Relaxed structures: P63/mmc MoS2(0001) on P63mc GaN(0001)A

4 cells of MoS2(0001) on 4 of GaN(0001)A, with [1-210] along [11-20]; the film is strained by +0.2% and +0.2% in the plane and +0.4% along its normal. The learned potential PET-MAD placed the film on the substrate, for up to three pairs of terminations. DFT then relaxed up to 6 Å on each side of the interface, with the rest of the substrate held and the rest of the film rigid, and the same atoms of each slab alone.

The interface (36 Ga, 16 Mo, 36 N and 32 S atoms), relaxed in r2SCAN+rVV10:
120
Lattice="6.3647 0 0 -3.1824 5.512 0 0 0 60.48" pbc="T T F"
N 1.593 0.886 7.446
N -0.026 3.689 7.447
N 3.21 3.69 7.446
Ga -1.589 4.594 7.99
Ga 0.217 1.96 8.053
Ga 2.969 1.961 8.052
Ga 1.592 4.343 8.053
N -0.011 1.831 9.986
N 3.195 1.831 9.985
N -1.59 4.594 10.009
N 1.592 4.606 9.985
Ga 1.593 0.893 10.621
Ga 4.774 0.918 10.619
Ga -0.022 3.688 10.62
Ga 3.207 3.688 10.62
N 1.591 0.919 12.569
N 4.774 0.919 12.569
N 0 3.675 12.569
N 3.182 3.675 12.569
Ga 0 1.837 13.208
Ga 3.182 1.837 13.208
Ga -1.591 4.593 13.208
Ga 1.591 4.593 13.208
N 0 1.837 15.16
N 3.182 1.837 15.16
N -1.591 4.593 15.16
N 1.591 4.593 15.16
Ga 1.591 0.919 15.799
Ga 4.774 0.919 15.799
Ga 0 3.675 15.799
Ga 3.182 3.675 15.799
N 1.591 0.919 17.752
N 4.774 0.919 17.752
N 0 3.675 17.752
N 3.182 3.675 17.752
Ga 0 1.837 18.391
Ga 3.182 1.837 18.391
Ga -1.591 4.593 18.391
Ga 1.591 4.593 18.391
N 0 1.837 20.343
N 3.182 1.837 20.343
N -1.591 4.593 20.343
N 1.591 4.593 20.343
Ga 1.591 0.919 20.982
Ga 4.774 0.919 20.982
Ga 0 3.675 20.982
Ga 3.182 3.675 20.982
N 1.591 0.919 22.934
N 4.774 0.919 22.934
N 0 3.675 22.934
N 3.182 3.675 22.934
Ga 0 1.837 23.573
Ga 3.182 1.837 23.573
Ga -1.591 4.593 23.573
Ga 1.591 4.593 23.573
N -0.014 1.832 25.546
N 3.194 1.83 25.545
N -1.591 4.593 25.49
N 1.589 4.608 25.546
Ga 1.589 0.901 26.129
Ga -0.017 3.685 26.138
Ga 3.197 3.685 26.13
Ga 4.773 0.919 26.228
N 1.589 0.872 28.054
N -0.044 3.7 28.07
N 3.222 3.7 28.054
N 4.773 0.919 28.323
Ga 0.093 1.891 28.748
Ga 3.089 1.891 28.732
Ga 1.591 4.486 28.748
Ga -1.6 4.598 28.834
N 1.615 2.74 29.982
S -1.542 2.755 31.312
S -3.107 5.466 31.277
S 0.023 5.466 31.311
S 1.637 2.727 31.576
Mo 1.6 0.808 32.937
Mo -0.01 3.678 32.942
Mo 3.281 3.719 32.937
Mo 4.829 0.884 32.951
S -1.558 2.717 34.498
S 1.637 2.727 34.457
S -3.165 5.499 34.529
S 0.047 5.499 34.498
S 0.017 1.821 37.621
S 3.199 1.821 37.621
S -1.574 4.577 37.621
S 1.608 4.577 37.621
Mo 1.608 0.903 39.176
Mo 4.79 0.903 39.176
Mo 0.017 3.659 39.176
Mo 3.199 3.659 39.176
S 0.017 1.821 40.73
S 3.199 1.821 40.73
S -1.574 4.577 40.73
S 1.608 4.577 40.73
S 1.609 0.903 43.849
S 4.791 0.903 43.849
S 0.018 3.659 43.849
S 3.2 3.659 43.849
Mo 0.018 1.822 45.404
Mo 3.2 1.822 45.404
Mo -1.573 4.578 45.404
Mo 1.609 4.578 45.404
S 1.609 0.903 46.958
S 4.792 0.903 46.958
S 0.018 3.659 46.958
S 3.2 3.659 46.958
S 0.015 1.821 50.006
S 3.198 1.821 50.006
S -1.576 4.577 50.006
S 1.607 4.577 50.006
Mo 1.608 0.901 51.56
Mo 4.79 0.901 51.56
Mo 0.017 3.657 51.56
Mo 3.199 3.657 51.56
S 0.016 1.821 53.114
S 3.199 1.821 53.114
S -1.575 4.577 53.114
S 1.607 4.577 53.114

The strained slab of P63/mmc MoS2(0001) alone (16 Mo and 32 S atoms), relaxed in r2SCAN+rVV10:
48
Lattice="6.3647 0 0 -3.1824 5.512 0 0 0 35.84" pbc="T T F"
S 1.581 2.748 7.108
S 4.762 2.748 7.109
S -0.011 5.503 7.108
S 3.171 5.503 7.109
Mo 1.579 0.909 8.662
Mo 4.762 0.91 8.662
Mo -0.012 3.666 8.662
Mo 3.171 3.666 8.663
S 1.579 2.747 10.213
S 4.762 2.747 10.215
S -0.012 5.505 10.215
S 3.17 5.505 10.215
S -0.01 1.831 13.239
S 3.173 1.831 13.239
S -1.601 4.587 13.239
S 1.581 4.587 13.239
Mo 1.581 0.912 14.794
Mo 4.764 0.912 14.794
Mo -0.01 3.668 14.794
Mo 3.173 3.668 14.794
S -0.01 1.831 16.348
S 3.173 1.831 16.348
S -1.601 4.587 16.348
S 1.581 4.587 16.348
S 1.582 0.913 19.467
S 4.765 0.913 19.467
S -0.009 3.669 19.467
S 3.174 3.669 19.467
Mo -0.009 1.831 21.022
Mo 3.174 1.831 21.022
Mo -1.6 4.587 21.022
Mo 1.582 4.587 21.022
S 1.582 0.913 22.576
S 4.765 0.913 22.576
S -0.009 3.669 22.576
S 3.174 3.669 22.576
S -0.011 1.83 25.624
S 3.171 1.83 25.624
S -1.602 4.586 25.624
S 1.58 4.586 25.624
Mo 1.581 0.911 27.178
Mo 4.764 0.911 27.178
Mo -0.01 3.667 27.178
Mo 3.172 3.667 27.178
S -0.01 1.831 28.732
S 3.172 1.831 28.732
S -1.602 4.587 28.732
S 1.581 4.587 28.732

The interface (36 Ga, 16 Mo, 36 N and 32 S atoms), relaxed in r2SCAN+rVV10:
120
Lattice="6.3647 0 0 -3.1824 5.512 0 0 0 60.48" pbc="T T F"
Ga 3.207 3.675 6.617
N 3.183 3.672 8.549
N 1.587 0.918 8.696
N 4.774 0.918 8.695
N -0.002 3.671 8.697
Ga -0.001 1.836 9.089
Ga 3.182 1.805 9.141
Ga -1.565 4.608 9.142
Ga 1.565 4.607 9.139
N 3.183 1.847 11.149
N -1.599 4.588 11.15
N 1.6 4.588 11.149
N 0.001 1.837 11.153
Ga 1.589 0.92 11.722
Ga 4.778 0.92 11.721
Ga 0.001 3.671 11.722
Ga 3.183 3.675 11.746
N 1.591 0.919 13.705
N 4.774 0.919 13.705
N 0 3.675 13.705
N 3.182 3.675 13.705
Ga 0 1.837 14.344
Ga 3.182 1.837 14.344
Ga -1.591 4.593 14.344
Ga 1.591 4.593 14.344
N 0 1.837 16.297
N 3.182 1.837 16.297
N -1.591 4.593 16.297
N 1.591 4.593 16.297
Ga 1.591 0.919 16.936
Ga 4.774 0.919 16.936
Ga 0 3.675 16.936
Ga 3.182 3.675 16.936
N 1.591 0.919 18.888
N 4.774 0.919 18.888
N 0 3.675 18.888
N 3.182 3.675 18.888
Ga 0 1.837 19.527
Ga 3.182 1.837 19.527
Ga -1.591 4.593 19.527
Ga 1.591 4.593 19.527
N 0 1.837 21.479
N 3.182 1.837 21.479
N -1.591 4.593 21.479
N 1.591 4.593 21.479
Ga 1.591 0.919 22.118
Ga 4.774 0.919 22.118
Ga 0 3.675 22.118
Ga 3.182 3.675 22.118
N 1.591 0.919 24.071
N 4.774 0.919 24.071
N 0 3.675 24.071
N 3.182 3.675 24.071
Ga 0 1.837 24.71
Ga 3.182 1.837 24.71
Ga -1.591 4.593 24.71
Ga 1.591 4.593 24.71
N 1.59 4.594 26.645
N -0.005 1.84 26.669
N 3.185 1.84 26.669
N -1.592 4.59 26.669
Ga 1.59 0.919 27.229
Ga 4.773 0.887 27.33
Ga 0.027 3.691 27.33
Ga 3.154 3.691 27.331
N 1.59 0.919 29.265
N 4.772 0.928 29.264
N -0.008 3.671 29.264
N 3.187 3.672 29.264
Ga -0.032 1.856 29.632
Ga 3.213 1.858 29.63
Ga -1.593 4.556 29.63
S 0.003 1.837 32.245
S 3.174 1.836 32.246
S -1.593 4.603 32.245
S 1.589 4.595 32.192
Mo 1.588 2.785 33.776
Mo 4.771 2.759 33.773
Mo 0.021 5.501 33.776
Mo 3.156 5.502 33.776
S -0.002 1.84 35.322
S 3.18 1.84 35.322
S -1.594 4.596 35.322
S 1.589 4.595 35.344
S 3.179 0.003 38.422
S 6.361 0.003 38.422
S 1.587 2.759 38.422
S 4.77 2.759 38.422
Mo -0.004 1.84 39.977
Mo 3.179 1.84 39.977
Mo -1.595 4.596 39.977
Mo 1.587 4.596 39.977
S 3.179 0.003 41.531
S 6.361 0.003 41.531
S 1.587 2.759 41.531
S 4.77 2.759 41.531
S -0.003 1.841 44.65
S 3.18 1.841 44.65
S -1.594 4.597 44.65
S 1.588 4.597 44.65
Mo 3.18 0.004 46.205
Mo 6.362 0.004 46.205
Mo 1.588 2.759 46.205
Mo 4.771 2.759 46.205
S -0.003 1.841 47.759
S 3.18 1.841 47.759
S -1.594 4.597 47.759
S 1.588 4.597 47.759
S 3.177 0.003 50.807
S 6.36 0.003 50.807
S 1.586 2.758 50.807
S 4.768 2.758 50.807
Mo -0.004 1.839 52.361
Mo 3.178 1.839 52.361
Mo -1.595 4.595 52.361
Mo 1.587 4.595 52.361
S 3.178 0.003 53.915
S 6.36 0.003 53.915
S 1.587 2.759 53.915
S 4.769 2.759 53.915
